Relaxed structures from a DFT study of interstitial F in amorphous In-Ga-Zn oxide (In:Ga:Zn = 3:1:1)

They can include metastable forms and reference structures, such as a clean host or a free molecule. Learned potentials proposed many of the starting structures, and made any amorphous part.

A periodic cell (FGa14In42O98Zn14, charge -1), relaxed in r2SCAN:
169
Lattice="13.0419 0 0 0 13.0419 0 0 0 13.0419" pbc="T T T"
O 3.056 4.269 0.128
In 7.924 12.571 0.122
O 1.695 6.949 0.21
In 6.881 9.632 0.342
O 9.943 12.185 0.395
O 9.058 9.422 0.686
O 11.359 1.427 0.82
In 5.051 4.442 0.797
O 4.997 6.568 0.823
O 7.532 4.416 0.918
In 12.957 5.978 0.899
In 3.333 8.201 0.907
O 11.322 4.488 0.992
O 6.231 11.585 0.986
O 5.651 2.432 1.141
O 1.458 2.306 1.198
Ga 9.473 4.81 1.338
In 1.234 10.978 1.322
F 12.096 9.905 1.379
In 12.545 2.863 1.729
O 8.134 0.966 1.773
In 6.949 6.82 1.844
O 3.891 0.474 1.859
Ga 7.461 2.755 1.952
Zn 2.36 3.92 2.038
O 3.279 10.289 2.029
In 10.072 10.663 1.965
O 9.149 6.531 2.052
O 6.661 8.824 2.335
O 0.787 12.721 2.38
Zn 2.099 0.962 2.527
O 9.3 3.32 2.487
O 0.616 4.581 2.484
In 4.792 11.686 2.455
In 10.151 1.097 2.569
O 4.074 4.239 2.749
O 12.67 7.042 2.688
O 3.091 7.496 2.819
In 4.735 2.013 3.241
O 10.966 12.206 3.22
O 0.838 10.212 3.312
O 8.33 11.315 3.305
O 10.417 9.247 3.539
Zn 7.503 0.116 3.568
O 11.665 2.291 3.57
O 6.647 2.718 3.64
O 6.297 5.885 3.566
Zn 9.728 7.464 3.573
In 12.428 8.852 3.611
O 5.636 0.075 3.815
Ga 0.076 5.713 3.88
In 3.231 9.296 3.882
O 2.84 1.86 4.039
In 4.189 6.034 3.955
In 7.092 9.796 4.141
In 12.933 11.986 4.054
O 5.033 10.476 4.25
Zn 10.362 3.734 4.299
O 9.099 0.766 4.549
O 11.533 5.262 4.678
In 6.68 4.313 4.967
O 1.561 5.726 5.026
In 9.818 11.796 5.083
O 8.715 3.998 5.307
O 3.761 7.606 5.325
Zn 12.428 1.95 5.359
O 12.817 7.831 5.426
Zn 5.014 12.089 5.449
O 9.55 7.337 5.484
O 2.068 9.658 5.535
O 4.734 4.722 5.562
O 0.433 0.258 5.658
O 6.726 8.413 5.662
O 11.773 11.275 5.768
O 8.439 10.48 5.915
O 3.167 12.442 5.867
O 0.936 2.862 5.96
In 2.405 1.336 6.089
In 1.782 7.66 6.072
Zn 8.732 5.726 6.174
O 10.938 2.639 6.346
In 11.399 6.665 6.347
In 9.015 1.827 6.426
Ga 1.214 4.555 6.415
Zn 4.997 8.592 6.409
Zn 8.457 8.65 6.542
O 4.312 2.18 6.614
O 6.325 12.804 6.604
Ga 2.682 10.906 6.709
O 7.09 2.493 6.959
Ga 12.865 12.13 7.014
Ga 4.232 3.981 7.139
O 7.062 5.544 7.09
O 4.352 10.322 7.24
O 9.339 12.862 7.195
Zn 7.7 11.67 7.275
Ga 5.731 1.289 7.363
O 12.801 5.249 7.382
O 10.08 5.48 7.56
O 2.53 4.425 7.666
O 1.135 11.032 7.69
In 11.243 3.749 8.133
O 1.711 7.368 8.084
O 4.659 7.764 8.229
O 2.185 1.29 8.336
O 8.366 8.07 8.375
O 12.151 13.006 8.445
In 7.418 3.948 8.461
O 11.454 7.796 8.456
In 6.542 6.941 8.601
O 9.349 2.803 8.654
O 5.256 4.168 8.66
Zn 1.707 3.085 8.913
O 6.956 10.896 8.894
In 13.025 6.494 9.07
In 10.203 12.559 9.125
O 5.354 0.975 9.155
O 12.771 2.796 9.231
In 4.995 9.885 9.184
In 9.711 6.6 9.329
O 10.004 10.519 9.293
Ga 3.044 7.608 9.353
Zn 1.302 10.35 9.511
In 3.388 0.255 9.68
Ga 11.181 9.195 9.696
O 7.865 5.65 9.843
Ga 12.747 1.062 9.853
O 11.363 5.302 9.93
O 2.995 9.387 9.943
O 8.528 0.295 10.104
In 8.181 9.577 10.086
O 6.327 8.421 10.225
O 1.701 12.112 10.173
Ga 8.806 2.077 10.316
In 6.554 12.507 10.293
O 7.134 2.965 10.378
O 12.794 9.566 10.414
O 4.594 11.608 10.411
In 4.857 3.275 10.489
O 2.639 3.848 10.466
O 1.171 7.014 10.6
O 3.845 6.647 10.714
O 9.846 8.255 10.758
O 11.256 0.435 10.862
O 0.799 1.254 11.361
O 3.78 1.657 11.433
O 9.575 3.105 11.613
In 7.814 4.533 11.749
In 2.293 5.605 11.688
O 7.534 10.873 11.677
In 11.265 4.375 11.808
O 5.689 4.797 11.792
In 5.539 7.163 11.822
Zn 3.545 10.492 11.837
Ga 1.363 12.592 11.889
O 6.533 0.585 12.06
In 0.421 8.407 12.053
In 1.9 2.767 12.194
O 0.322 4.43 12.298
O 9.528 5.584 12.5
O 4.773 9.099 12.653
Ga 11.438 13.035 12.691
O 11.825 7.329 12.756
O 7.393 7.507 12.826
O 12.967 11.966 12.806
O 2.941 12.205 12.756
In 9.697 7.673 12.875
O 1.868 9.632 12.861
In 4.719 0.653 13.033

A periodic cell (FGa14In42O98Zn14, charge -1), relaxed in HSE06:
169
Lattice="13.0419 0 0 0 13.0419 0 0 0 13.0419" pbc="T T T"
O 3.051 4.278 0.093
In 7.92 12.546 0.133
O 1.673 6.978 0.235
In 6.915 9.613 0.365
O 9.94 12.181 0.396
O 9.079 9.415 0.701
O 11.351 1.428 0.84
In 5.034 4.463 0.793
O 5.011 6.567 0.826
O 7.55 4.393 0.892
In 12.931 6.021 0.934
In 3.296 8.244 0.912
O 11.311 4.511 1.005
O 5.637 2.465 1.107
O 6.307 11.52 1.054
O 1.427 2.327 1.172
Ga 9.457 4.812 1.342
F 12.081 9.953 1.266
In 1.119 10.946 1.352
In 12.521 2.879 1.728
O 3.904 0.492 1.804
O 8.138 0.967 1.765
In 6.946 6.822 1.842
Ga 7.458 2.748 1.925
Zn 2.343 3.934 1.997
In 10.092 10.662 1.965
O 9.121 6.513 2.073
O 3.221 10.305 2.065
O 6.71 8.806 2.357
In 4.765 11.691 2.393
O 0.797 12.714 2.391
Zn 2.105 0.963 2.471
O 9.292 3.319 2.489
O 0.602 4.593 2.469
In 10.14 1.109 2.578
O 4.049 4.245 2.732
O 12.705 7.066 2.75
O 3.167 7.506 2.812
In 4.729 2.003 3.207
O 10.95 12.224 3.215
O 0.707 10.243 3.33
O 8.356 11.31 3.332
O 6.298 5.863 3.544
O 10.436 9.231 3.515
Zn 7.501 0.103 3.554
O 11.658 2.299 3.57
O 6.627 2.714 3.601
Zn 9.708 7.468 3.579
O 5.622 0.072 3.749
In 12.417 8.832 3.757
Ga 0.081 5.686 3.886
In 4.213 6.015 3.947
In 3.324 9.268 3.892
O 2.856 1.818 4.015
In 7.102 9.811 4.138
In 12.902 12.031 4.056
O 5.057 10.489 4.202
Zn 10.345 3.735 4.303
O 9.093 0.766 4.565
O 11.545 5.25 4.69
In 6.694 4.296 4.92
O 1.536 5.733 5.051
In 9.806 11.805 5.081
O 8.698 4.018 5.306
O 3.772 7.564 5.33
Zn 12.424 1.972 5.373
Zn 4.997 12.118 5.385
O 4.772 4.7 5.548
O 9.564 7.318 5.495
O 12.814 7.852 5.547
O 2.094 9.622 5.486
O 6.741 8.432 5.65
O 0.418 0.261 5.674
O 11.75 11.301 5.764
O 0.962 2.862 5.916
O 8.463 10.477 5.921
O 3.162 12.423 5.866
In 2.415 1.324 6.068
In 1.803 7.648 6.091
Zn 8.718 5.723 6.212
O 10.924 2.641 6.366
Ga 1.212 4.543 6.427
In 11.401 6.624 6.358
Zn 5.016 8.544 6.42
In 9.023 1.803 6.452
Zn 8.47 8.647 6.542
O 6.349 12.789 6.52
O 4.34 2.144 6.578
Ga 2.676 10.878 6.678
O 7.113 2.463 6.985
Ga 12.856 12.122 7.02
Ga 4.247 3.936 7.107
O 7.062 5.539 7.143
O 4.325 10.268 7.235
O 9.335 12.864 7.229
Ga 5.752 1.247 7.335
Zn 7.693 11.664 7.267
O 12.808 5.229 7.409
O 2.551 4.382 7.637
O 10.093 5.48 7.576
O 1.128 11.002 7.658
O 1.746 7.314 8.095
In 11.228 3.744 8.156
O 4.698 7.737 8.243
O 2.239 1.289 8.312
O 8.38 8.07 8.386
In 7.395 3.926 8.478
O 11.458 7.789 8.491
O 12.15 12.964 8.477
O 5.239 4.117 8.649
In 6.58 6.943 8.636
O 9.343 2.813 8.673
Zn 1.712 3.06 8.9
O 6.964 10.882 8.894
O 5.386 0.852 9.096
In 13.026 6.494 9.074
O 12.767 2.771 9.198
In 5 9.886 9.169
In 10.194 12.552 9.152
In 9.722 6.598 9.339
Ga 3.084 7.601 9.341
O 10.002 10.52 9.327
Zn 1.312 10.354 9.501
In 3.421 0.254 9.664
Ga 11.18 9.196 9.713
Ga 12.724 1.06 9.861
O 11.364 5.3 9.94
O 7.884 5.646 9.853
O 3.006 9.371 9.922
O 8.533 0.305 10.13
In 8.18 9.575 10.094
O 6.325 8.421 10.236
O 1.746 12.105 10.165
Ga 8.793 2.09 10.33
In 6.566 12.486 10.296
O 7.122 2.977 10.397
O 12.79 9.586 10.423
O 4.615 11.581 10.393
In 4.78 3.411 10.513
O 2.579 3.905 10.463
O 1.114 7.026 10.628
O 3.824 6.652 10.74
O 9.842 8.253 10.765
O 11.253 0.441 10.879
O 0.837 1.257 11.317
O 3.791 1.729 11.369
O 9.578 3.13 11.611
In 7.817 4.538 11.745
In 2.247 5.646 11.706
O 7.545 10.851 11.685
In 11.247 4.412 11.825
O 5.696 4.84 11.794
In 5.519 7.193 11.843
Zn 3.572 10.518 11.833
Ga 1.401 12.601 11.875
O 6.515 0.524 12.08
In 0.401 8.436 12.061
In 1.847 2.808 12.169
O 0.295 4.455 12.319
O 9.52 5.606 12.508
O 4.753 9.103 12.685
O 3.018 12.268 12.678
Ga 11.437 13.04 12.705
O 11.82 7.356 12.789
O 7.383 7.525 12.835
O 13 12.023 12.807
In 9.697 7.684 12.871
O 1.839 9.667 12.878
In 4.694 0.737 12.978
